Relaxed structures from a DFT study of Mo(NH3)(CO)6 adsorbed on Mo/N-terminated β-Mo2N(001)

They can include metastable forms and reference structures, such as a clean host or a free molecule. Learned potentials proposed many of the starting structures, and made any amorphous part.

A slab (C6H3Mo109N55O6), relaxed in rev-vdW-DF2 with the first 108 atoms held:
179
Lattice="12.7318 0 0 0 12.7318 0 0 0 27.5" pbc="T T F"
Mo 2.132 0 6
Mo 6.376 0 6
Mo 10.62 0 6
Mo 2.132 4.244 6
Mo 6.376 4.244 6
Mo 10.62 4.244 6
Mo 2.132 8.488 6
Mo 6.376 8.488 6
Mo 10.62 8.488 6
N 0.01 0 6.094
N 4.254 0 6.094
N 8.498 0 6.094
N 0.01 4.244 6.094
N 4.254 4.244 6.094
N 8.498 4.244 6.094
N 0.01 8.488 6.094
N 4.254 8.488 6.094
N 8.498 8.488 6.094
Mo 0.01 2.122 6.189
Mo 4.254 2.122 6.189
Mo 8.498 2.122 6.189
Mo 0.01 6.366 6.189
Mo 4.254 6.366 6.189
Mo 8.498 6.366 6.189
Mo 0.01 10.61 6.189
Mo 4.254 10.61 6.189
Mo 8.498 10.61 6.189
Mo 2.132 2.122 7.997
Mo 6.376 2.122 7.997
Mo 10.62 2.122 7.997
Mo 2.132 6.366 7.997
Mo 6.376 6.366 7.997
Mo 10.62 6.366 7.997
Mo 2.132 10.61 7.997
Mo 6.376 10.61 7.997
Mo 10.62 10.61 7.997
N 2.132 0 8.091
N 6.376 0 8.091
N 10.62 0 8.091
N 2.132 4.244 8.091
N 6.376 4.244 8.091
N 10.62 4.244 8.091
N 2.132 8.488 8.091
N 6.376 8.488 8.091
N 10.62 8.488 8.091
Mo 0.01 0 8.185
Mo 4.254 0 8.185
Mo 8.498 0 8.185
Mo 0.01 4.244 8.185
Mo 4.254 4.244 8.185
Mo 8.498 4.244 8.185
Mo 0.01 8.488 8.185
Mo 4.254 8.488 8.185
Mo 8.498 8.488 8.185
Mo 0.01 2.122 9.993
Mo 4.254 2.122 9.993
Mo 8.498 2.122 9.993
Mo 0.01 6.366 9.993
Mo 4.254 6.366 9.993
Mo 8.498 6.366 9.993
Mo 0.01 10.61 9.993
Mo 4.254 10.61 9.993
Mo 8.498 10.61 9.993
N 2.132 2.122 10.088
N 6.376 2.122 10.088
N 10.62 2.122 10.088
N 2.132 6.366 10.088
N 6.376 6.366 10.088
N 10.62 6.366 10.088
N 2.132 10.61 10.088
N 6.376 10.61 10.088
N 10.62 10.61 10.088
Mo 2.132 0 10.182
Mo 6.376 0 10.182
Mo 10.62 0 10.182
Mo 2.132 4.244 10.182
Mo 6.376 4.244 10.182
Mo 10.62 4.244 10.182
Mo 2.132 8.488 10.182
Mo 6.376 8.488 10.182
Mo 10.62 8.488 10.182
Mo 0.01 0 11.99
Mo 4.254 0 11.99
Mo 8.498 0 11.99
Mo 0.01 4.244 11.99
Mo 4.254 4.244 11.99
Mo 8.498 4.244 11.99
Mo 0.01 8.488 11.99
Mo 4.254 8.488 11.99
Mo 8.498 8.488 11.99
N 0.01 2.122 12.084
N 4.254 2.122 12.084
N 8.498 2.122 12.084
N 0.01 6.366 12.084
N 4.254 6.366 12.084
N 8.498 6.366 12.084
N 0.01 10.61 12.084
N 4.254 10.61 12.084
N 8.498 10.61 12.084
Mo 2.132 2.122 12.178
Mo 6.376 2.122 12.178
Mo 10.62 2.122 12.178
Mo 2.132 6.366 12.178
Mo 6.376 6.366 12.178
Mo 10.62 6.366 12.178
Mo 2.132 10.61 12.178
Mo 6.376 10.61 12.178
Mo 10.62 10.61 12.178
N 0.013 0.008 14.044
N 8.495 0.008 14.044
N 4.254 4.255 14.044
Mo 10.62 0.07 14.116
N 0.003 4.248 14.052
N 8.506 4.249 14.052
Mo 2.133 4.264 14.123
Mo 6.375 4.265 14.123
N 0.007 8.496 14.067
N 4.254 8.48 14.064
N 8.5 8.496 14.067
Mo 2.138 12.714 14.143
N 4.254 12.722 14.061
Mo 6.37 12.714 14.143
Mo 8.532 2.14 14.247
Mo 12.708 2.139 14.247
Mo 10.62 4.208 14.188
Mo 0.14 6.379 14.202
Mo 8.368 6.379 14.202
Mo 2.119 8.479 14.171
Mo 6.389 8.479 14.171
Mo 10.62 8.524 14.16
Mo 0.015 10.612 14.243
Mo 8.493 10.612 14.242
Mo 4.254 2.107 14.255
Mo 4.255 6.351 14.27
Mo 4.254 10.595 14.275
Mo 2.137 2.095 15.948
Mo 6.371 2.095 15.948
Mo 10.62 10.707 15.912
Mo 0.014 0.017 16.026
Mo 8.494 0.017 16.026
Mo 10.62 2.152 16.002
Mo 4.254 4.137 16.043
Mo 2.051 6.321 16.032
Mo 6.457 6.321 16.032
Mo 2.12 10.604 15.982
Mo 6.388 10.604 15.982
Mo 4.254 0.012 16.058
Mo 0.042 4.336 16.085
Mo 8.466 4.336 16.085
Mo 0.101 8.322 16.121
Mo 8.407 8.322 16.121
Mo 4.254 8.474 16.058
N 2.17 4.178 16.247
N 6.339 4.178 16.247
Mo 10.62 6.398 16.155
N 10.62 0.07 16.291
N 10.62 4.223 16.334
N 2.125 12.714 16.315
N 6.383 12.714 16.314
N 2.189 8.491 16.358
N 6.318 8.491 16.358
N 10.62 8.614 16.417
C 8.938 6.656 17.393
C 12.302 6.654 17.392
O 0.508 5.698 17.661
O 8.003 5.698 17.664
C 10.621 8.989 17.816
O 10.621 10.263 17.985
H 11.404 4.481 18.949
H 9.752 4.51 18.967
Mo 10.616 7.23 19.018
N 10.59 4.927 19.388
C 12.327 7.039 20.052
C 8.904 7.078 20.055
C 10.633 8.766 20.277
H 10.598 4.679 20.381
O 0.575 6.898 20.649
O 7.922 6.965 20.656
O 10.64 9.654 21.018

A slab (C6H3Mo109N55O6), relaxed in rev-vdW-DF2 with the first 108 atoms held:
179
Lattice="12.7318 0 0 0 12.7318 0 0 0 27.5" pbc="T T F"
Mo 2.132 0 6
Mo 6.376 0 6
Mo 10.62 0 6
Mo 2.132 4.244 6
Mo 6.376 4.244 6
Mo 10.62 4.244 6
Mo 2.132 8.488 6
Mo 6.376 8.488 6
Mo 10.62 8.488 6
N 0.01 0 6.094
N 4.254 0 6.094
N 8.498 0 6.094
N 0.01 4.244 6.094
N 4.254 4.244 6.094
N 8.498 4.244 6.094
N 0.01 8.488 6.094
N 4.254 8.488 6.094
N 8.498 8.488 6.094
Mo 0.01 2.122 6.189
Mo 4.254 2.122 6.189
Mo 8.498 2.122 6.189
Mo 0.01 6.366 6.189
Mo 4.254 6.366 6.189
Mo 8.498 6.366 6.189
Mo 0.01 10.61 6.189
Mo 4.254 10.61 6.189
Mo 8.498 10.61 6.189
Mo 2.132 2.122 7.997
Mo 6.376 2.122 7.997
Mo 10.62 2.122 7.997
Mo 2.132 6.366 7.997
Mo 6.376 6.366 7.997
Mo 10.62 6.366 7.997
Mo 2.132 10.61 7.997
Mo 6.376 10.61 7.997
Mo 10.62 10.61 7.997
N 2.132 0 8.091
N 6.376 0 8.091
N 10.62 0 8.091
N 2.132 4.244 8.091
N 6.376 4.244 8.091
N 10.62 4.244 8.091
N 2.132 8.488 8.091
N 6.376 8.488 8.091
N 10.62 8.488 8.091
Mo 0.01 0 8.185
Mo 4.254 0 8.185
Mo 8.498 0 8.185
Mo 0.01 4.244 8.185
Mo 4.254 4.244 8.185
Mo 8.498 4.244 8.185
Mo 0.01 8.488 8.185
Mo 4.254 8.488 8.185
Mo 8.498 8.488 8.185
Mo 0.01 2.122 9.993
Mo 4.254 2.122 9.993
Mo 8.498 2.122 9.993
Mo 0.01 6.366 9.993
Mo 4.254 6.366 9.993
Mo 8.498 6.366 9.993
Mo 0.01 10.61 9.993
Mo 4.254 10.61 9.993
Mo 8.498 10.61 9.993
N 2.132 2.122 10.088
N 6.376 2.122 10.088
N 10.62 2.122 10.088
N 2.132 6.366 10.088
N 6.376 6.366 10.088
N 10.62 6.366 10.088
N 2.132 10.61 10.088
N 6.376 10.61 10.088
N 10.62 10.61 10.088
Mo 2.132 0 10.182
Mo 6.376 0 10.182
Mo 10.62 0 10.182
Mo 2.132 4.244 10.182
Mo 6.376 4.244 10.182
Mo 10.62 4.244 10.182
Mo 2.132 8.488 10.182
Mo 6.376 8.488 10.182
Mo 10.62 8.488 10.182
Mo 0.01 0 11.99
Mo 4.254 0 11.99
Mo 8.498 0 11.99
Mo 0.01 4.244 11.99
Mo 4.254 4.244 11.99
Mo 8.498 4.244 11.99
Mo 0.01 8.488 11.99
Mo 4.254 8.488 11.99
Mo 8.498 8.488 11.99
N 0.01 2.122 12.084
N 4.254 2.122 12.084
N 8.498 2.122 12.084
N 0.01 6.366 12.084
N 4.254 6.366 12.084
N 8.498 6.366 12.084
N 0.01 10.61 12.084
N 4.254 10.61 12.084
N 8.498 10.61 12.084
Mo 2.132 2.122 12.178
Mo 6.376 2.122 12.178
Mo 10.62 2.122 12.178
Mo 2.132 6.366 12.178
Mo 6.376 6.366 12.178
Mo 10.62 6.366 12.178
Mo 2.132 10.61 12.178
Mo 6.376 10.61 12.178
Mo 10.62 10.61 12.178
N 0.013 0.008 14.044
N 8.495 0.008 14.044
N 4.254 4.255 14.044
Mo 10.62 0.07 14.116
N 0.003 4.248 14.052
N 8.505 4.248 14.053
Mo 2.133 4.265 14.122
Mo 6.375 4.265 14.123
N 0.008 8.496 14.067
N 4.254 8.48 14.064
N 8.501 8.496 14.067
Mo 2.138 12.714 14.143
N 4.254 12.722 14.061
Mo 6.37 12.714 14.143
Mo 8.532 2.139 14.247
Mo 12.708 2.139 14.247
Mo 10.62 4.208 14.189
Mo 0.139 6.379 14.202
Mo 8.368 6.379 14.202
Mo 2.119 8.48 14.171
Mo 6.389 8.479 14.171
Mo 10.62 8.524 14.16
Mo 0.015 10.613 14.243
Mo 8.493 10.612 14.243
Mo 4.254 2.107 14.255
Mo 4.253 6.351 14.27
Mo 4.254 10.595 14.275
Mo 2.137 2.095 15.948
Mo 6.371 2.095 15.948
Mo 10.621 10.707 15.912
Mo 0.014 0.017 16.026
Mo 8.493 0.017 16.026
Mo 10.62 2.152 16.002
Mo 4.254 4.137 16.043
Mo 2.051 6.321 16.032
Mo 6.457 6.321 16.032
Mo 2.12 10.604 15.982
Mo 6.388 10.604 15.982
Mo 4.254 0.013 16.058
Mo 0.04 4.337 16.085
Mo 8.467 4.337 16.086
Mo 0.1 8.323 16.121
Mo 8.406 8.322 16.12
Mo 4.254 8.473 16.058
N 2.169 4.178 16.245
N 6.339 4.178 16.247
Mo 10.62 6.398 16.156
N 10.62 0.07 16.291
N 10.62 4.223 16.335
N 2.125 12.714 16.315
N 6.383 12.714 16.314
N 2.19 8.491 16.358
N 6.318 8.491 16.358
N 10.619 8.615 16.417
C 8.939 6.655 17.393
C 12.304 6.657 17.393
O 0.507 5.697 17.663
O 8.002 5.698 17.661
C 10.624 8.989 17.817
O 10.624 10.263 17.985
H 9.893 4.466 18.921
H 11.542 4.527 18.998
Mo 10.634 7.231 19.018
N 10.682 4.927 19.389
C 8.927 7.024 20.055
C 12.35 7.094 20.051
C 10.596 8.766 20.277
H 10.645 4.679 20.381
O 0.604 6.988 20.646
O 7.95 6.878 20.657
O 10.576 9.653 21.019

A slab (C6H3Mo109N55O6), relaxed in rev-vdW-DF2 with the first 108 atoms held:
179
Lattice="12.7318 0 0 0 12.7318 0 0 0 27.5" pbc="T T F"
Mo 2.132 0 6
Mo 6.376 0 6
Mo 10.62 0 6
Mo 2.132 4.244 6
Mo 6.376 4.244 6
Mo 10.62 4.244 6
Mo 2.132 8.488 6
Mo 6.376 8.488 6
Mo 10.62 8.488 6
N 0.01 0 6.094
N 4.254 0 6.094
N 8.498 0 6.094
N 0.01 4.244 6.094
N 4.254 4.244 6.094
N 8.498 4.244 6.094
N 0.01 8.488 6.094
N 4.254 8.488 6.094
N 8.498 8.488 6.094
Mo 0.01 2.122 6.189
Mo 4.254 2.122 6.189
Mo 8.498 2.122 6.189
Mo 0.01 6.366 6.189
Mo 4.254 6.366 6.189
Mo 8.498 6.366 6.189
Mo 0.01 10.61 6.189
Mo 4.254 10.61 6.189
Mo 8.498 10.61 6.189
Mo 2.132 2.122 7.997
Mo 6.376 2.122 7.997
Mo 10.62 2.122 7.997
Mo 2.132 6.366 7.997
Mo 6.376 6.366 7.997
Mo 10.62 6.366 7.997
Mo 2.132 10.61 7.997
Mo 6.376 10.61 7.997
Mo 10.62 10.61 7.997
N 2.132 0 8.091
N 6.376 0 8.091
N 10.62 0 8.091
N 2.132 4.244 8.091
N 6.376 4.244 8.091
N 10.62 4.244 8.091
N 2.132 8.488 8.091
N 6.376 8.488 8.091
N 10.62 8.488 8.091
Mo 0.01 0 8.185
Mo 4.254 0 8.185
Mo 8.498 0 8.185
Mo 0.01 4.244 8.185
Mo 4.254 4.244 8.185
Mo 8.498 4.244 8.185
Mo 0.01 8.488 8.185
Mo 4.254 8.488 8.185
Mo 8.498 8.488 8.185
Mo 0.01 2.122 9.993
Mo 4.254 2.122 9.993
Mo 8.498 2.122 9.993
Mo 0.01 6.366 9.993
Mo 4.254 6.366 9.993
Mo 8.498 6.366 9.993
Mo 0.01 10.61 9.993
Mo 4.254 10.61 9.993
Mo 8.498 10.61 9.993
N 2.132 2.122 10.088
N 6.376 2.122 10.088
N 10.62 2.122 10.088
N 2.132 6.366 10.088
N 6.376 6.366 10.088
N 10.62 6.366 10.088
N 2.132 10.61 10.088
N 6.376 10.61 10.088
N 10.62 10.61 10.088
Mo 2.132 0 10.182
Mo 6.376 0 10.182
Mo 10.62 0 10.182
Mo 2.132 4.244 10.182
Mo 6.376 4.244 10.182
Mo 10.62 4.244 10.182
Mo 2.132 8.488 10.182
Mo 6.376 8.488 10.182
Mo 10.62 8.488 10.182
Mo 0.01 0 11.99
Mo 4.254 0 11.99
Mo 8.498 0 11.99
Mo 0.01 4.244 11.99
Mo 4.254 4.244 11.99
Mo 8.498 4.244 11.99
Mo 0.01 8.488 11.99
Mo 4.254 8.488 11.99
Mo 8.498 8.488 11.99
N 0.01 2.122 12.084
N 4.254 2.122 12.084
N 8.498 2.122 12.084
N 0.01 6.366 12.084
N 4.254 6.366 12.084
N 8.498 6.366 12.084
N 0.01 10.61 12.084
N 4.254 10.61 12.084
N 8.498 10.61 12.084
Mo 2.132 2.122 12.178
Mo 6.376 2.122 12.178
Mo 10.62 2.122 12.178
Mo 2.132 6.366 12.178
Mo 6.376 6.366 12.178
Mo 10.62 6.366 12.178
Mo 2.132 10.61 12.178
Mo 6.376 10.61 12.178
Mo 10.62 10.61 12.178
N 8.502 -0.001 14.049
N 12.711 0 14.04
N 4.246 0 14.053
Mo 6.397 0 14.139
Mo 10.581 0 14.135
N 0.009 4.232 14.057
Mo 2.127 4.22 14.146
N 4.252 4.239 14.05
Mo 6.378 4.249 14.126
N 8.504 4.266 14.053
N 0.009 8.499 14.057
Mo 2.127 8.512 14.146
N 4.252 8.494 14.05
Mo 6.378 8.484 14.126
N 8.504 8.464 14.053
Mo 2.125 0 14.15
Mo 0.093 2.095 14.248
Mo 8.515 2.14 14.207
Mo 10.619 4.26 14.153
Mo 10.619 8.472 14.153
Mo 0.093 10.637 14.248
Mo 8.515 10.591 14.207
Mo 4.226 2.119 14.251
Mo 4.283 6.366 14.259
Mo 8.507 6.365 14.255
Mo 12.702 6.366 14.268
Mo 4.226 10.613 14.251
Mo 2.133 6.366 15.948
Mo 4.308 0 16.043
Mo 2.162 2.138 15.967
Mo 6.483 2.116 15.999
Mo 4.241 4.265 16.045
Mo 6.33 6.366 15.959
Mo 10.621 6.365 15.995
Mo 4.241 8.466 16.045
Mo 2.162 10.594 15.967
Mo 6.483 10.615 15.999
Mo 0.193 0 16.095
Mo 10.48 2.157 16.081
Mo 8.443 4.116 16.084
Mo 0.01 4.264 16.053
Mo 0.01 8.467 16.053
Mo 8.444 8.615 16.084
Mo 10.481 10.574 16.082
Mo 8.627 0 16.184
N 2.263 0 16.338
N 6.418 0 16.275
N 2.122 4.245 16.322
N 6.331 4.28 16.252
N 10.619 4.274 16.304
N 2.122 8.486 16.322
N 6.331 8.451 16.253
N 10.619 8.456 16.305
N 10.791 0.001 16.557
C 8.893 1.7 17.436
C 8.894 11.032 17.437
O 7.897 2.624 17.614
O 7.898 10.107 17.613
C 11.121 0.002 17.961
O 12.389 0.006 18.156
H 6.594 11.91 18.846
H 6.6 0.828 18.853
Mo 9.326 -0.001 19.095
N 7.004 0 19.306
C 9.098 1.695 20.142
C 9.093 11.035 20.144
H 6.696 12.728 20.282
C 10.825 12.73 20.391
O 8.945 2.678 20.732
O 8.934 10.055 20.736
O 11.694 0.002 21.155

A slab (C6H3Mo109N55O6), relaxed in rev-vdW-DF2 with the first 108 atoms held:
179
Lattice="12.7318 0 0 0 12.7318 0 0 0 27.5" pbc="T T F"
Mo 2.132 0 6
Mo 6.376 0 6
Mo 10.62 0 6
Mo 2.132 4.244 6
Mo 6.376 4.244 6
Mo 10.62 4.244 6
Mo 2.132 8.488 6
Mo 6.376 8.488 6
Mo 10.62 8.488 6
N 0.01 0 6.094
N 4.254 0 6.094
N 8.498 0 6.094
N 0.01 4.244 6.094
N 4.254 4.244 6.094
N 8.498 4.244 6.094
N 0.01 8.488 6.094
N 4.254 8.488 6.094
N 8.498 8.488 6.094
Mo 0.01 2.122 6.189
Mo 4.254 2.122 6.189
Mo 8.498 2.122 6.189
Mo 0.01 6.366 6.189
Mo 4.254 6.366 6.189
Mo 8.498 6.366 6.189
Mo 0.01 10.61 6.189
Mo 4.254 10.61 6.189
Mo 8.498 10.61 6.189
Mo 2.132 2.122 7.997
Mo 6.376 2.122 7.997
Mo 10.62 2.122 7.997
Mo 2.132 6.366 7.997
Mo 6.376 6.366 7.997
Mo 10.62 6.366 7.997
Mo 2.132 10.61 7.997
Mo 6.376 10.61 7.997
Mo 10.62 10.61 7.997
N 2.132 0 8.091
N 6.376 0 8.091
N 10.62 0 8.091
N 2.132 4.244 8.091
N 6.376 4.244 8.091
N 10.62 4.244 8.091
N 2.132 8.488 8.091
N 6.376 8.488 8.091
N 10.62 8.488 8.091
Mo 0.01 0 8.185
Mo 4.254 0 8.185
Mo 8.498 0 8.185
Mo 0.01 4.244 8.185
Mo 4.254 4.244 8.185
Mo 8.498 4.244 8.185
Mo 0.01 8.488 8.185
Mo 4.254 8.488 8.185
Mo 8.498 8.488 8.185
Mo 0.01 2.122 9.993
Mo 4.254 2.122 9.993
Mo 8.498 2.122 9.993
Mo 0.01 6.366 9.993
Mo 4.254 6.366 9.993
Mo 8.498 6.366 9.993
Mo 0.01 10.61 9.993
Mo 4.254 10.61 9.993
Mo 8.498 10.61 9.993
N 2.132 2.122 10.088
N 6.376 2.122 10.088
N 10.62 2.122 10.088
N 2.132 6.366 10.088
N 6.376 6.366 10.088
N 10.62 6.366 10.088
N 2.132 10.61 10.088
N 6.376 10.61 10.088
N 10.62 10.61 10.088
Mo 2.132 0 10.182
Mo 6.376 0 10.182
Mo 10.62 0 10.182
Mo 2.132 4.244 10.182
Mo 6.376 4.244 10.182
Mo 10.62 4.244 10.182
Mo 2.132 8.488 10.182
Mo 6.376 8.488 10.182
Mo 10.62 8.488 10.182
Mo 0.01 0 11.99
Mo 4.254 0 11.99
Mo 8.498 0 11.99
Mo 0.01 4.244 11.99
Mo 4.254 4.244 11.99
Mo 8.498 4.244 11.99
Mo 0.01 8.488 11.99
Mo 4.254 8.488 11.99
Mo 8.498 8.488 11.99
N 0.01 2.122 12.084
N 4.254 2.122 12.084
N 8.498 2.122 12.084
N 0.01 6.366 12.084
N 4.254 6.366 12.084
N 8.498 6.366 12.084
N 0.01 10.61 12.084
N 4.254 10.61 12.084
N 8.498 10.61 12.084
Mo 2.132 2.122 12.178
Mo 6.376 2.122 12.178
Mo 10.62 2.122 12.178
Mo 2.132 6.366 12.178
Mo 6.376 6.366 12.178
Mo 10.62 6.366 12.178
Mo 2.132 10.61 12.178
Mo 6.376 10.61 12.178
Mo 10.62 10.61 12.178
N 8.502 0 14.049
N 12.711 0 14.039
Mo 2.125 0 14.15
N 4.246 0 14.053
Mo 6.396 0 14.138
Mo 10.58 0 14.133
N 0.009 4.233 14.057
Mo 2.127 4.22 14.146
N 4.252 4.238 14.05
Mo 6.378 4.248 14.127
N 8.504 4.266 14.053
N 0.009 8.499 14.057
Mo 2.127 8.512 14.146
N 4.252 8.493 14.05
Mo 6.378 8.483 14.126
N 8.504 8.465 14.053
Mo 0.092 2.094 14.248
Mo 8.516 2.14 14.208
Mo 10.619 4.26 14.153
Mo 10.619 8.472 14.153
Mo 0.092 10.637 14.248
Mo 8.515 10.591 14.207
Mo 4.226 2.119 14.251
Mo 4.284 6.366 14.259
Mo 8.507 6.366 14.255
Mo 12.702 6.366 14.268
Mo 4.226 10.613 14.251
Mo 2.133 6.366 15.948
Mo 4.308 0 16.042
Mo 2.163 2.138 15.967
Mo 6.483 2.116 16
Mo 4.241 4.265 16.046
Mo 6.331 6.366 15.959
Mo 10.621 6.366 15.995
Mo 4.241 8.467 16.045
Mo 2.163 10.594 15.967
Mo 6.483 10.615 15.999
Mo 0.191 0 16.095
Mo 10.48 2.156 16.081
Mo 8.443 4.116 16.084
Mo 0.01 4.265 16.053
Mo 0.01 8.467 16.053
Mo 8.443 8.615 16.084
Mo 10.48 10.575 16.082
Mo 8.628 0 16.184
N 2.262 0 16.338
N 6.417 -0.001 16.273
N 2.122 4.245 16.322
N 6.331 4.28 16.253
N 10.619 4.275 16.304
N 2.122 8.487 16.322
N 6.331 8.452 16.253
N 10.619 8.457 16.304
N 10.791 0 16.559
C 8.894 1.699 17.438
C 8.895 11.031 17.438
O 7.899 2.624 17.612
O 7.898 10.107 17.614
C 11.12 0 17.963
O 12.388 0.001 18.157
H 6.579 0.77 18.834
H 6.611 11.852 18.87
Mo 9.324 12.724 19.096
N 7.002 12.695 19.308
C 9.075 1.683 20.147
C 9.112 11.028 20.146
H 6.694 12.71 20.284
C 10.824 0.012 20.39
O 8.908 2.662 20.74
O 8.967 10.045 20.739
O 11.694 0.022 21.154
